Relaxed structures: Cmcm ZrTe5(010) on Im-3m W(110)

2 cells of ZrTe5(010) on 16 of W(110), with [100] along [1-1-5]; the film is strained by +3.8% and −1.0% in the plane and −0.6% along its normal. The learned potential PET-MAD placed the film on the substrate, for up to three pairs of terminations. DFT then relaxed up to 6 Å on each side of the interface, with the rest of the substrate held and the rest of the film rigid, and the same atoms of each slab alone.

The interface (40 Te, 96 W and 8 Zr atoms), relaxed in r2SCAN+rVV10:
144
Lattice="-6.3832 -5.1584 0 9.1188 -10.3168 0 0 0 40.32" pbc="T T F"
W 3.648 -14.183 7.41
W 0.001 -11.604 7.41
W 2.737 -11.604 7.41
W 5.472 -11.604 7.41
W -0.911 -9.024 7.41
W 1.825 -9.024 7.41
W 4.56 -9.024 7.41
W 7.296 -9.024 7.41
W -4.558 -6.445 7.41
W -1.823 -6.445 7.41
W 0.913 -6.445 7.41
W 3.648 -6.445 7.41
W -2.735 -3.866 7.41
W 0.001 -3.866 7.41
W 2.737 -3.866 7.41
W -0.911 -1.287 7.41
W 1.825 -12.895 9.561
W 4.561 -12.895 9.561
W -1.823 -10.315 9.561
W 0.913 -10.315 9.561
W 3.649 -10.315 9.561
W 6.384 -10.315 9.561
W -2.734 -7.736 9.561
W 0.001 -7.736 9.561
W 2.737 -7.736 9.561
W 5.473 -7.736 9.561
W -6.382 -5.157 9.561
W -3.646 -5.157 9.561
W -0.911 -5.157 9.561
W 1.825 -5.157 9.561
W -1.822 -2.578 9.561
W 0.913 -2.578 9.561
W 3.647 -14.185 11.789
W 0 -11.606 11.789
W 2.736 -11.606 11.789
W 5.471 -11.606 11.789
W -0.912 -9.027 11.789
W 1.824 -9.027 11.789
W 4.559 -9.027 11.789
W 7.295 -9.027 11.789
W -4.559 -6.448 11.789
W -1.824 -6.448 11.789
W 0.912 -6.448 11.789
W 3.647 -6.448 11.789
W -2.736 -3.869 11.789
W 0 -3.869 11.789
W 2.736 -3.869 11.789
W -0.912 -1.29 11.789
W 1.83 -12.898 14.028
W 4.571 -12.905 14.031
W 0.908 -10.319 14.031
W 3.643 -10.317 14.024
W 6.385 -10.319 14.02
W -2.736 -7.737 14.037
W -0.002 -7.737 14.039
W 2.726 -7.737 14.035
W 5.466 -7.739 14.034
W -3.644 -5.162 14.036
W -0.911 -5.16 14.045
W 1.825 -5.164 14.035
W 4.558 -5.16 14.033
W -1.819 -2.587 14.032
W 0.916 -2.588 14.032
W 0.004 -0.003 14.03
W 5.45 -11.629 16.229
W 7.29 -9.037 16.242
W -0.888 -1.285 16.232
W 3.658 -14.187 16.295
W 0.026 -11.612 16.268
W 2.751 -11.617 16.252
W -0.927 -9.047 16.25
W 1.821 -9.038 16.276
W 4.561 -9.009 16.26
W -4.556 -6.45 16.269
W 3.644 -6.458 16.286
W -1.827 -6.433 16.294
W 0.884 -6.449 16.29
W -2.711 -3.873 16.291
W 0.008 -3.892 16.279
W 2.724 -3.87 16.271
W 6.375 -10.373 18.35
W -1.766 -10.372 18.43
W 0.893 -10.333 18.445
W -0.042 -7.8 18.432
W -1.786 -2.549 18.41
W 1.842 -12.892 18.476
W 4.587 -12.9 18.515
W 3.655 -10.317 18.468
W 9.095 -10.306 18.475
W -2.73 -7.766 18.459
W 5.481 -7.75 18.518
W 2.683 -7.721 18.477
W -3.666 -5.193 18.533
W 1.835 -5.098 18.535
W 0.889 -2.549 18.476
W -0.907 -5.156 18.645
Te 7.326 -9.303 20.575
Te 3.077 -11.821 20.656
Te 4.025 -8.554 20.662
Te 0.929 -6.738 20.697
Te -5.167 -6.115 20.743
Te 3.483 -4.245 20.713
Te -2.753 -3.571 20.709
Zr -2.074 -6.474 21.089
Zr 0.439 -3.858 21.228
Te 1.413 -9.474 23.129
Te 4.481 -6.72 23.315
Te -0.705 -2.143 23.449
Te -1.079 -8.096 23.534
Te -0.961 -5.179 23.583
Te 4.881 -10.434 23.736
Te 1.966 -2.828 23.689
Te 1.701 -13.458 24.174
Te 4.334 -12.948 24.785
Zr 0.126 -11.171 25.273
Zr 3.291 -8.486 25.273
Te 2.571 -10.837 26.924
Te 0.8 -8.733 26.922
Te 5.763 -8.258 26.924
Te 3.991 -6.154 26.922
Te -1.995 -5.688 28.966
Te -3.764 -3.577 28.969
Te 1.197 -3.108 28.966
Te -0.572 -0.998 28.969
Te 0.066 -11.053 30.401
Te 3.257 -8.474 30.401
Zr -4.472 -5.921 30.632
Zr -1.28 -3.342 30.632
Te 3.404 -11.676 31.029
Te 6.595 -9.097 31.029
Te -0.038 -7.903 31.028
Te 3.154 -5.324 31.028
Te 2.906 -14.351 32.168
Te 6.098 -11.772 32.168
Te -2.733 -7.817 32.178
Te 0.459 -5.238 32.178
Zr 1.679 -9.787 32.6
Zr 4.871 -7.208 32.6
Te -2.897 -4.608 32.832
Te 0.294 -2.029 32.832
Te 0.967 -12.138 34.272
Te -0.792 -10.029 34.281
Te 4.158 -9.559 34.272
Te 2.4 -7.449 34.281

The strained slab of Cmcm ZrTe5(010) alone (40 Te and 8 Zr atoms), relaxed in r2SCAN+rVV10:
48
Lattice="-6.3832 -5.1584 0 9.1188 -10.3168 0 0 0 25.92" pbc="T T F"
Te -3.152 -7.11 6.625
Te -4.897 -4.995 6.609
Te 0.039 -4.531 6.626
Te -1.706 -2.416 6.61
Te 2.108 -9.902 8.063
Te 5.3 -7.323 8.064
Zr -2.435 -4.755 8.29
Zr 0.757 -2.176 8.29
Te 2.249 -13.076 8.701
Te 5.441 -10.497 8.702
Te -1.202 -9.319 8.731
Te 1.99 -6.74 8.731
Te 4.955 -13.182 9.83
Te 8.146 -10.604 9.83
Te -0.718 -6.632 9.861
Te 2.474 -4.053 9.861
Zr 0.524 -11.206 10.266
Zr 3.716 -8.627 10.267
Te -4.042 -6.033 10.49
Te -0.85 -3.454 10.49
Te 3.009 -10.973 11.938
Te 1.237 -8.869 11.936
Te 6.2 -8.393 11.938
Te 4.428 -6.289 11.936
Te -1.558 -5.823 13.98
Te -3.326 -3.713 13.982
Te 1.634 -3.244 13.98
Te -0.135 -1.134 13.982
Te 0.503 -11.188 15.415
Te 3.694 -8.609 15.415
Zr -4.035 -6.057 15.646
Zr -0.843 -3.478 15.646
Te 3.841 -11.811 16.043
Te 7.032 -9.232 16.043
Te 0.4 -8.039 16.042
Te 3.591 -5.46 16.042
Te 3.344 -14.487 17.182
Te 6.535 -11.908 17.182
Te -2.295 -7.952 17.192
Te 0.896 -5.373 17.192
Zr 2.117 -9.923 17.614
Zr 5.308 -7.343 17.614
Te -2.46 -4.744 17.846
Te 0.731 -2.165 17.846
Te 1.404 -12.274 19.285
Te -0.354 -10.164 19.295
Te 4.595 -9.694 19.285
Te 2.837 -7.585 19.295
